Relaxed structures: FrAgF5

Biaxial strain was applied to FrAgF5 in the (010) plane. Positive strain is tensile. Indices refer to the conventional cell of the ordered crystal (C2/m). The atoms and the rest of the lattice relaxed, so that the only stress is the imposed one.

FrAgF5 (C2/m), relaxed in HISS:
{"group": "C2/m", "cell": {"a": 11.438, "b": 4.191, "c": 7.104, "beta": 128.05}, "sites": [["Ag", "2d", 0, 0.5, 0.5], ["F", "2c", 0, 0, 0.5], ["F", "4i", 0.1441, 0.5, 0.4524], ["F", "4i", 0.1458, 0.5, 0.8338], ["Fr", "2a", 0, 0, 0]]}

FrAgF5 (C2/m), relaxed in HSE06:
{"group": "C2/m", "cell": {"a": 11.502, "b": 4.227, "c": 7.148, "beta": 128.16}, "sites": [["Ag", "2d", 0, 0.5, 0.5], ["F", "2c", 0, 0, 0.5], ["F", "4i", 0.1446, 0.5, 0.4527], ["F", "4i", 0.1463, 0.5, 0.8347], ["Fr", "2a", 0, 0, 0]]}

FrAgF5 (C2/m), -1% biaxial strain in the (010) plane, relaxed in r2SCAN:
{"group": "C2/m", "cell": {"a": 11.116, "b": 4.229, "c": 6.96, "beta": 128.61}, "sites": [["Ag", "2d", 0, 0.5, 0.5], ["F", "2c", 0, 0, 0.5], ["F", "4i", 0.152, 0.5, 0.4537], ["F", "4i", 0.1538, 0.5, 0.8489], ["Fr", "2a", 0, 0, 0]]}

FrAgF5 (C2/m), -1% biaxial strain in the (010) plane, relaxed in PBEsol:
{"group": "C2/m", "cell": {"a": 11.132, "b": 4.226, "c": 6.883, "beta": 127.81}, "sites": [["Ag", "2d", 0, 0.5, 0.5], ["F", "2c", 0, 0, 0.5], ["F", "4i", 0.1499, 0.5, 0.4485], ["F", "4i", 0.1519, 0.5, 0.8484], ["Fr", "2a", 0, 0, 0]]}

FrAgF5 (C2/m), -1% biaxial strain in the (010) plane, relaxed in HISS:
{"group": "C2/m", "cell": {"a": 11.351, "b": 4.198, "c": 7.038, "beta": 127.99}, "sites": [["Ag", "2d", 0, 0.5, 0.5], ["F", "2c", 0, 0, 0.5], ["F", "4i", 0.1455, 0.5, 0.8363], ["F", "4i", 0.1461, 0.5, 0.4541], ["Fr", "2a", 0, 0, 0]]}

FrAgF5 (C2/m), -1% biaxial strain in the (010) plane, relaxed in HSE06:
{"group": "C2/m", "cell": {"a": 11.419, "b": 4.235, "c": 7.084, "beta": 128.19}, "sites": [["Ag", "2d", 0, 0.5, 0.5], ["F", "2c", 0, 0, 0.5], ["F", "4i", 0.1466, 0.5, 0.838], ["F", "4i", 0.1467, 0.5, 0.4546], ["Fr", "2a", 0, 0, 0]]}

FrAgF5 (C2/m), +1% biaxial strain in the (010) plane, relaxed in r2SCAN:
{"group": "C2/m", "cell": {"a": 11.34, "b": 4.209, "c": 7.1, "beta": 128.61}, "sites": [["Ag", "2d", 0, 0.5, 0.5], ["F", "2c", 0, 0, 0.5], ["F", "4i", 0.1488, 0.5, 0.4538], ["F", "4i", 0.1511, 0.5, 0.8425], ["Fr", "2a", 0, 0, 0]]}

FrAgF5 (C2/m), +1% biaxial strain in the (010) plane, relaxed in PBEsol:
{"group": "C2/m", "cell": {"a": 11.357, "b": 4.207, "c": 7.022, "beta": 127.81}, "sites": [["Ag", "2d", 0, 0.5, 0.5], ["F", "2c", 0, 0, 0.5], ["F", "4i", 0.1467, 0.5, 0.4485], ["F", "4i", 0.149, 0.5, 0.8419], ["Fr", "2a", 0, 0, 0]]}

FrAgF5 (C2/m), +1% biaxial strain in the (010) plane, relaxed in HISS:
{"group": "C2/m", "cell": {"a": 11.58, "b": 4.183, "c": 7.18, "beta": 127.99}, "sites": [["Ag", "2d", 0, 0.5, 0.5], ["F", "2c", 0, 0, 0.5], ["F", "4i", 0.1418, 0.5, 0.4515], ["F", "4i", 0.1438, 0.5, 0.8296], ["Fr", "2a", 0, 0, 0]]}

FrAgF5 (C2/m), +1% biaxial strain in the (010) plane, relaxed in HSE06:
{"group": "C2/m", "cell": {"a": 11.65, "b": 4.22, "c": 7.227, "beta": 128.19}, "sites": [["Ag", "2d", 0, 0.5, 0.5], ["F", "2c", 0, 0, 0.5], ["F", "4i", 0.1425, 0.5, 0.4522], ["F", "4i", 0.1447, 0.5, 0.8314], ["Fr", "2a", 0, 0, 0]]}

FrAgF5 (C2/m), +2% biaxial strain in the (010) plane, relaxed in r2SCAN:
{"group": "C2/m", "cell": {"a": 11.452, "b": 4.201, "c": 7.171, "beta": 128.61}, "sites": [["Ag", "2d", 0, 0.5, 0.5], ["F", "2c", 0, 0, 0.5], ["F", "4i", 0.1472, 0.5, 0.4538], ["F", "4i", 0.1498, 0.5, 0.8392], ["Fr", "2a", 0, 0, 0]]}

FrAgF5 (C2/m), +2% biaxial strain in the (010) plane, relaxed in PBEsol:
{"group": "C2/m", "cell": {"a": 11.47, "b": 4.2, "c": 7.091, "beta": 127.81}, "sites": [["Ag", "2d", 0, 0.5, 0.5], ["F", "2c", 0, 0, 0.5], ["F", "4i", 0.1451, 0.5, 0.4484], ["F", "4i", 0.1475, 0.5, 0.8388], ["Fr", "2a", 0, 0, 0]]}

FrAgF5 (C2/m), +2% biaxial strain in the (010) plane, relaxed in HISS:
{"group": "C2/m", "cell": {"a": 11.695, "b": 4.178, "c": 7.251, "beta": 127.99}, "sites": [["Ag", "2d", 0, 0.5, 0.5], ["F", "2c", 0, 0, 0.5], ["F", "4i", 0.1382, 0.5, 0.4469], ["F", "4i", 0.1445, 0.5, 0.8259], ["Fr", "2a", 0, 0, 0]]}

FrAgF5 (C2/m), +2% biaxial strain in the (010) plane, relaxed in HSE06:
{"group": "C2/m", "cell": {"a": 11.765, "b": 4.213, "c": 7.298, "beta": 128.19}, "sites": [["Ag", "2d", 0, 0.5, 0.5], ["F", "2c", 0, 0, 0.5], ["F", "4i", 0.1392, 0.5, 0.4483], ["F", "4i", 0.1451, 0.5, 0.8277], ["Fr", "2a", 0, 0, 0]]}

FrAgF5 (C2/m), +2% biaxial strain in the (010) plane, other dimensions held, relaxed in r2SCAN:
{"group": "C2/m", "cell": {"a": 11.452, "b": 4.216, "c": 7.171, "beta": 128.61}, "sites": [["Ag", "2d", 0, 0.5, 0.5], ["F", "2c", 0, 0, 0.5], ["F", "4i", 0.1473, 0.5, 0.4538], ["F", "4i", 0.1497, 0.5, 0.8392], ["Fr", "2a", 0, 0, 0]]}

FrAgF5 (C2/m), +2% biaxial strain in the (010) plane, other dimensions held, relaxed in PBEsol:
{"group": "C2/m", "cell": {"a": 11.47, "b": 4.216, "c": 7.091, "beta": 127.81}, "sites": [["Ag", "2d", 0, 0.5, 0.5], ["F", "2c", 0, 0, 0.5], ["F", "4i", 0.145, 0.5, 0.4483], ["F", "4i", 0.1475, 0.5, 0.8388], ["Fr", "2a", 0, 0, 0]]}

FrAgF5 (C2/m), +2% biaxial strain in the (010) plane, other dimensions held, relaxed in HISS:
{"group": "C2/m", "cell": {"a": 11.695, "b": 4.19, "c": 7.251, "beta": 127.99}, "sites": [["Ag", "2d", 0, 0.5, 0.5], ["F", "2c", 0, 0, 0.5], ["F", "4i", 0.1378, 0.5, 0.4461], ["F", "4i", 0.1448, 0.5, 0.8258], ["Fr", "2a", 0, 0, 0]]}

FrAgF5 (C2/m), +2% biaxial strain in the (010) plane, other dimensions held, relaxed in HSE06:
{"group": "C2/m", "cell": {"a": 11.765, "b": 4.226, "c": 7.298, "beta": 128.19}, "sites": [["Ag", "2d", 0, 0.5, 0.5], ["F", "2c", 0, 0, 0.5], ["F", "4i", 0.1389, 0.5, 0.4476], ["F", "4i", 0.1455, 0.5, 0.8276], ["Fr", "2a", 0, 0, 0]]}
